Relaxed structures: P63/mmc WB2(0001) on P63mc MgTe(10-10)

9 cells of WB2(0001) on 2 of MgTe(10-10), with [11-20] along [1-21-3]; the film is strained by +1.0% and −4.8% in the plane and +1.2% along its normal. The learned potential PET-MAD placed the film on the substrate, for up to three pairs of terminations. DFT then relaxed up to 6 Å on each side of the interface, with the rest of the substrate held and the rest of the film rigid, and the same atoms of each slab alone.

The interface (72 B, 20 Mg, 20 Te and 36 W atoms), relaxed in r2SCAN+rVV10:
148
Lattice="4.5544 7.4361 0 -4.5544 7.4361 0 0 0 44.8" pbc="T T F"
Te -0.002 4.424 6.617
Te -0.002 11.861 6.617
Mg 0.001 6.939 7.476
Mg 0.001 14.375 7.476
Mg -2.278 3.749 8.039
Mg 2.276 3.749 8.039
Te -2.275 8.317 8.174
Te 2.28 8.317 8.174
Te -2.277 4.636 10.744
Te 2.277 4.636 10.744
Mg -2.279 7.42 10.835
Mg 2.276 7.42 10.835
Te 0 0.947 12.089
Mg 0 3.738 12.089
Te 0 8.383 12.089
Mg 0 11.174 12.089
Mg 0 0.02 14.718
Te 0 4.665 14.718
Mg 0 7.456 14.718
Te 0 12.101 14.718
Mg -2.277 3.738 16.033
Mg 2.277 3.738 16.033
Te -2.277 8.383 16.033
Te 2.277 8.383 16.033
Te -2.277 4.665 18.663
Te 2.277 4.665 18.663
Mg -2.277 7.456 18.663
Mg 2.277 7.456 18.663
Mg 0 3.442 19.71
Mg 0 11.19 19.911
Te 0.001 0.686 20.13
Te 0 8.502 20.05
Te 0.007 5.359 21.702
Te 0.007 11.729 22.843
Mg 0.006 14.451 22.909
Mg 0.007 7.754 23.23
Mg -1.761 4.547 23.504
Mg 1.775 4.546 23.503
Te -2.7 9.009 23.59
Te 2.716 9.011 23.59
W 0.008 0.647 25.752
W 0.008 5.588 25.835
W -1.457 8.051 25.84
W 1.474 8.051 25.84
W -1.513 3.136 25.881
W 1.53 3.136 25.881
W -3.052 5.604 25.871
W 3.069 5.603 25.87
W 0.009 10.59 25.862
B -3.019 8.844 27.345
B 3.036 8.844 27.345
B 0.009 3.889 27.381
B -1.514 6.369 27.366
B 1.531 6.369 27.366
B 0.009 8.86 27.367
B -1.503 11.335 27.369
B 1.52 11.335 27.369
B 0.008 13.83 27.367
B 0.009 0.633 27.966
B -1.512 3.096 28.002
B 1.529 3.096 28.001
B -3.028 5.587 27.991
B 0.009 5.572 27.983
B 3.046 5.587 27.991
B -1.51 8.056 27.991
B 1.527 8.056 27.991
B 0.009 10.541 27.993
W 0.009 3.882 29.629
W -1.51 6.368 29.602
W 1.527 6.368 29.602
W -3.03 8.837 29.583
W 0.009 8.847 29.617
W 3.048 8.837 29.583
W -1.514 11.325 29.619
W 1.532 11.325 29.619
W 0.009 13.814 29.595
B 0.009 0.572 31.23
B 0.009 2.242 31.23
B -1.509 3.05 31.23
B 1.527 3.05 31.23
B -1.509 4.721 31.23
B 1.527 4.721 31.23
B -3.028 5.529 31.23
B 0.009 5.529 31.23
B 3.045 5.529 31.23
B -3.027 7.199 31.23
B 0.009 7.199 31.23
B 3.045 7.199 31.23
B -1.509 8.008 31.23
B 1.527 8.008 31.23
B -1.509 9.678 31.23
B 1.527 9.678 31.23
B 0.009 10.487 31.23
B 0.009 12.157 31.23
W 0.008 3.888 32.864
W -1.51 6.367 32.864
W 1.526 6.367 32.864
W -3.028 8.845 32.864
W 0.008 8.845 32.864
W 3.044 8.845 32.864
W -1.51 11.324 32.864
W 1.526 11.324 32.864
W 0.008 13.803 32.864
B 0.008 0.611 34.426
B -1.51 3.09 34.426
B 1.526 3.09 34.426
B -3.028 5.569 34.426
B 0.008 5.569 34.426
B 3.045 5.569 34.426
B -1.51 8.047 34.426
B 1.526 8.047 34.426
B 0.008 10.526 34.426
B 0.01 3.886 35.071
B -1.508 6.365 35.071
B 1.528 6.365 35.071
B -3.027 8.844 35.071
B 0.01 8.844 35.071
B 3.046 8.844 35.071
B -1.509 11.322 35.071
B 1.528 11.322 35.071
B 0.01 13.801 35.071
W 0.011 0.608 36.671
W -1.507 3.087 36.671
W 1.529 3.087 36.671
W -3.025 5.566 36.671
W 0.011 5.566 36.671
W 3.047 5.566 36.671
W -1.507 8.044 36.671
W 1.529 8.044 36.671
W 0.011 10.523 36.671
B 0.011 2.258 38.278
B 0.01 3.931 38.284
B -1.507 4.737 38.278
B 1.529 4.737 38.278
B -1.508 6.409 38.284
B 1.528 6.409 38.284
B -3.025 7.216 38.278
B 0.011 7.216 38.278
B 3.047 7.216 38.278
B -3.026 8.888 38.284
B 0.01 8.888 38.284
B 3.046 8.888 38.284
B -1.507 9.695 38.278
B 1.529 9.695 38.278
B -1.508 11.367 38.284
B 1.528 11.367 38.284
B 0.011 12.173 38.278
B 0.01 13.845 38.284

The strained slab of P63/mmc WB2(0001) alone (72 B and 36 W atoms), relaxed in r2SCAN+rVV10:
108
Lattice="4.5544 7.4361 0 -4.5544 7.4361 0 0 0 25.6" pbc="T T F"
W 0.012 0.662 6.576
W -1.506 3.141 6.575
W 1.53 3.141 6.575
W -3.024 5.62 6.575
W 0.012 5.619 6.576
W 3.048 5.62 6.576
W -1.506 8.098 6.575
W 1.53 8.098 6.575
W 0.012 10.577 6.575
B 0.012 3.917 8.086
B -1.506 6.396 8.086
B 1.53 6.396 8.086
B -3.024 8.874 8.086
B 0.012 8.874 8.086
B 3.048 8.874 8.086
B -1.506 11.353 8.086
B 1.53 11.353 8.086
B 0.012 13.832 8.086
B 0.012 0.641 8.706
B -1.506 3.119 8.706
B 1.53 3.119 8.706
B -3.024 5.598 8.706
B 0.012 5.598 8.706
B 3.048 5.598 8.706
B -1.506 8.077 8.706
B 1.53 8.077 8.706
B 0.012 10.556 8.706
W 0.012 3.913 10.323
W -1.506 6.392 10.323
W 1.53 6.392 10.323
W -3.024 8.871 10.323
W 0.012 8.871 10.323
W 3.048 8.871 10.323
W -1.506 11.349 10.323
W 1.53 11.349 10.323
W 0.012 13.828 10.323
B 0.012 0.596 11.947
B 0.012 2.266 11.948
B -1.506 3.075 11.947
B 1.53 3.075 11.947
B -1.506 4.745 11.948
B 1.53 4.745 11.948
B -3.024 5.554 11.947
B 0.012 5.554 11.947
B 3.048 5.554 11.947
B -3.024 7.224 11.948
B 0.012 7.224 11.948
B 3.048 7.224 11.948
B -1.506 8.032 11.947
B 1.53 8.032 11.947
B -1.506 9.703 11.948
B 1.53 9.703 11.948
B 0.012 10.511 11.947
B 0.012 12.181 11.948
W 0.011 3.913 13.582
W -1.507 6.391 13.582
W 1.529 6.391 13.582
W -3.025 8.87 13.582
W 0.011 8.87 13.582
W 3.047 8.87 13.582
W -1.507 11.349 13.582
W 1.529 11.349 13.582
W 0.011 13.827 13.582
B 0.011 0.636 15.144
B -1.507 3.115 15.144
B 1.53 3.115 15.144
B -3.025 5.593 15.144
B 0.011 5.593 15.144
B 3.048 5.593 15.144
B -1.507 8.072 15.144
B 1.529 8.072 15.144
B 0.011 10.551 15.144
B 0.013 3.911 15.788
B -1.505 6.39 15.788
B 1.531 6.39 15.788
B -3.024 8.868 15.788
B 0.013 8.868 15.788
B 3.049 8.868 15.788
B -1.505 11.347 15.788
B 1.531 11.347 15.788
B 0.013 13.826 15.788
W 0.014 0.633 17.389
W -1.504 3.111 17.389
W 1.532 3.111 17.389
W -3.022 5.59 17.389
W 0.014 5.59 17.389
W 3.05 5.59 17.389
W -1.504 8.069 17.389
W 1.532 8.069 17.389
W 0.014 10.548 17.389
B 0.014 2.283 18.995
B 0.013 3.955 19.002
B -1.504 4.762 18.995
B 1.532 4.762 18.995
B -1.505 6.434 19.002
B 1.531 6.434 19.002
B -3.022 7.241 18.995
B 0.014 7.241 18.995
B 3.05 7.24 18.995
B -3.023 8.912 19.002
B 0.013 8.913 19.002
B 3.049 8.912 19.002
B -1.504 9.719 18.995
B 1.532 9.719 18.995
B -1.505 11.391 19.002
B 1.531 11.391 19.002
B 0.014 12.198 18.995
B 0.013 13.87 19.002

The interface (72 B, 20 Mg, 20 Te and 36 W atoms), relaxed in r2SCAN+rVV10:
148
Lattice="4.5544 7.4361 0 -4.5544 7.4361 0 0 0 46.08" pbc="T T F"
Te -0.002 4.424 7.081
Te -0.002 11.861 7.081
Mg 0.001 6.939 7.94
Mg 0.001 14.375 7.94
Mg -2.278 3.749 8.503
Mg 2.276 3.749 8.503
Te -2.275 8.317 8.638
Te 2.28 8.317 8.638
Te -2.277 4.636 11.208
Te 2.277 4.636 11.208
Mg -2.279 7.42 11.299
Mg 2.276 7.42 11.299
Te 0 0.947 12.553
Mg 0 3.738 12.553
Te 0 8.383 12.553
Mg 0 11.174 12.553
Mg 0 0.02 15.182
Te 0 4.665 15.182
Mg 0 7.456 15.182
Te 0 12.101 15.182
Mg -2.277 3.738 16.497
Mg 2.277 3.738 16.497
Te -2.277 8.383 16.497
Te 2.277 8.383 16.497
Te -2.277 4.665 19.126
Te 2.277 4.665 19.126
Mg -2.277 7.456 19.126
Mg 2.277 7.456 19.126
Mg 0.004 3.716 20.399
Mg -0.004 11.152 20.399
Te 0.007 0.925 20.466
Te -0.007 8.361 20.466
Te -0.007 4.616 23.001
Te -0.001 12.051 23.001
Mg -4.423 7.335 23.086
Mg -0.142 7.337 23.086
Te 2.272 8.278 24.129
Te -2.283 8.758 24.191
Mg -2.281 3.741 24.335
Mg 2.272 4.387 24.695
B 2.272 7.874 26.482
B -2.282 8.674 26.547
B -0.764 2.918 26.623
B 0.758 3.724 26.637
B -2.282 5.393 26.585
B 0.756 5.389 26.596
B -0.764 6.194 26.61
B 2.272 6.18 26.632
B 0.754 10.354 26.623
B -0.768 11.161 26.637
B 2.272 11.159 26.647
B -0.766 12.825 26.596
B 0.754 13.63 26.61
B -0.75 1.259 26.68
B -3.82 7.851 26.653
B -0.745 7.851 26.653
B 0.741 8.695 26.68
B -2.282 10.372 26.695
W 0.763 2.084 28.248
W -0.761 4.572 28.239
W -2.282 7.047 28.217
W 0.774 7.04 28.242
W 3.77 7.04 28.242
W -0.773 9.52 28.248
W 2.272 9.501 28.235
W 0.751 12.008 28.239
W 2.272 4.579 28.289
B -0.764 1.295 29.826
B -2.282 3.769 29.816
B 0.751 3.773 29.826
B -3.805 6.253 29.82
B -0.759 6.253 29.82
B 2.272 6.256 29.828
B -2.282 8.729 29.818
B 0.754 8.731 29.826
B -0.761 11.209 29.826
B 0.754 2.089 30.444
B -0.768 4.568 30.437
B -2.282 7.047 30.432
B 0.751 7.05 30.443
B 3.794 7.05 30.443
B -0.764 9.525 30.444
B 2.272 9.529 30.438
B 0.758 12.004 30.437
B 2.272 4.566 30.458
W -0.764 1.291 32.044
W -2.282 3.77 32.044
W 0.754 3.77 32.044
W -3.8 6.249 32.044
W -0.764 6.249 32.044
W 2.272 6.249 32.044
W -2.282 8.727 32.044
W 0.754 8.727 32.044
W -0.764 11.206 32.044
B 0.756 2.132 33.678
B -0.763 2.94 33.677
B -0.763 4.61 33.678
B 2.274 4.61 33.678
B -2.281 5.419 33.677
B 0.755 5.419 33.677
B -2.281 7.089 33.678
B 0.756 7.089 33.678
B 3.792 7.089 33.678
B -3.799 7.898 33.677
B -0.763 7.898 33.677
B 2.274 7.898 33.677
B -0.763 9.568 33.678
B 2.274 9.568 33.678
B -2.281 10.376 33.677
B 0.755 10.376 33.677
B 0.756 12.047 33.678
B -0.763 12.855 33.677
W -0.763 1.293 35.294
W -2.281 3.772 35.294
W 0.755 3.772 35.294
W -3.8 6.25 35.294
W -0.763 6.25 35.294
W 2.273 6.25 35.294
W -2.281 8.729 35.294
W 0.755 8.729 35.294
W -0.763 11.208 35.294
B 0.755 2.096 36.879
B -0.763 4.575 36.879
B 2.273 4.575 36.879
B -2.281 7.053 36.879
B 0.755 7.053 36.879
B 3.791 7.053 36.879
B -0.763 9.532 36.879
B 2.273 9.532 36.879
B 0.755 12.011 36.879
B -0.763 1.301 37.52
B -2.281 3.779 37.52
B 0.755 3.779 37.52
B -3.799 6.258 37.52
B -0.763 6.258 37.52
B 2.274 6.258 37.52
B -2.281 8.737 37.52
B 0.755 8.737 37.52
B -0.763 11.215 37.52
W 0.755 2.084 39.028
W -0.763 4.563 39.028
W 2.273 4.563 39.028
W -2.281 7.042 39.028
W 0.755 7.042 39.028
W 3.792 7.042 39.028
W -0.763 9.52 39.028
W 2.273 9.52 39.028
W 0.755 11.999 39.028

The strained slab of P63/mmc WB2(0001) alone (72 B and 36 W atoms), relaxed in r2SCAN+rVV10:
108
Lattice="4.5544 7.4361 0 -4.5544 7.4361 0 0 0 25.6" pbc="T T F"
B -0.765 2.908 6.58
B 0.753 3.716 6.595
B -2.283 5.386 6.58
B 0.753 5.386 6.58
B -0.765 6.195 6.595
B 2.271 6.195 6.595
B -3.801 7.865 6.581
B -0.765 7.865 6.58
B 2.271 7.865 6.58
B -2.283 8.674 6.595
B 0.753 8.674 6.595
B 3.789 8.674 6.595
B -2.283 10.344 6.58
B 0.753 10.344 6.58
B -0.765 11.153 6.595
B 2.271 11.153 6.595
B -0.765 12.822 6.58
B 0.753 13.631 6.595
W 0.753 2.082 8.217
W -0.765 4.561 8.217
W 2.271 4.561 8.217
W -2.283 7.039 8.217
W 0.753 7.039 8.217
W 3.789 7.039 8.217
W -0.765 9.518 8.217
W 2.271 9.518 8.217
W 0.753 11.997 8.217
B -0.765 1.287 9.809
B -2.283 3.766 9.809
B 0.753 3.766 9.809
B -3.801 6.244 9.809
B -0.765 6.244 9.809
B 2.271 6.244 9.809
B -2.283 8.723 9.809
B 0.753 8.723 9.809
B -0.765 11.202 9.809
B 0.753 2.085 10.418
B -0.765 4.563 10.418
B 2.271 4.563 10.418
B -2.283 7.042 10.418
B 0.753 7.042 10.418
B 3.789 7.042 10.418
B -0.765 9.521 10.418
B 2.271 9.521 10.418
B 0.753 12 10.418
W -0.765 1.281 12.019
W -2.283 3.76 12.019
W 0.753 3.76 12.019
W -3.801 6.239 12.019
W -0.765 6.239 12.019
W 2.271 6.239 12.019
W -2.283 8.717 12.019
W 0.753 8.717 12.019
W -0.765 11.196 12.019
B 0.755 2.122 13.653
B -0.763 2.93 13.651
B -0.764 4.601 13.653
B 2.273 4.601 13.653
B -2.282 5.409 13.651
B 0.755 5.409 13.651
B -2.282 7.079 13.653
B 0.755 7.079 13.653
B 3.791 7.079 13.653
B -3.8 7.888 13.651
B -0.763 7.888 13.651
B 2.273 7.888 13.651
B -0.763 9.558 13.653
B 2.273 9.558 13.653
B -2.282 10.367 13.651
B 0.755 10.367 13.651
B 0.755 12.037 13.653
B -0.763 12.845 13.651
W -0.764 1.283 15.269
W -2.282 3.762 15.269
W 0.754 3.762 15.269
W -3.8 6.241 15.269
W -0.764 6.241 15.269
W 2.272 6.241 15.269
W -2.282 8.719 15.269
W 0.754 8.719 15.269
W -0.764 11.198 15.269
B 0.754 2.086 16.854
B -0.764 4.565 16.854
B 2.272 4.565 16.854
B -2.282 7.044 16.854
B 0.754 7.044 16.854
B 3.79 7.044 16.854
B -0.764 9.522 16.854
B 2.272 9.522 16.854
B 0.754 12.001 16.854
B -0.764 1.291 17.494
B -2.282 3.77 17.494
B 0.754 3.77 17.494
B -3.8 6.248 17.494
B -0.764 6.248 17.494
B 2.273 6.248 17.494
B -2.282 8.727 17.494
B 0.754 8.727 17.494
B -0.764 11.206 17.494
W 0.754 2.074 19.002
W -0.764 4.553 19.002
W 2.273 4.553 19.002
W -2.282 7.032 19.002
W 0.754 7.032 19.002
W 3.791 7.032 19.002
W -0.764 9.511 19.002
W 2.273 9.511 19.002
W 0.754 11.989 19.002
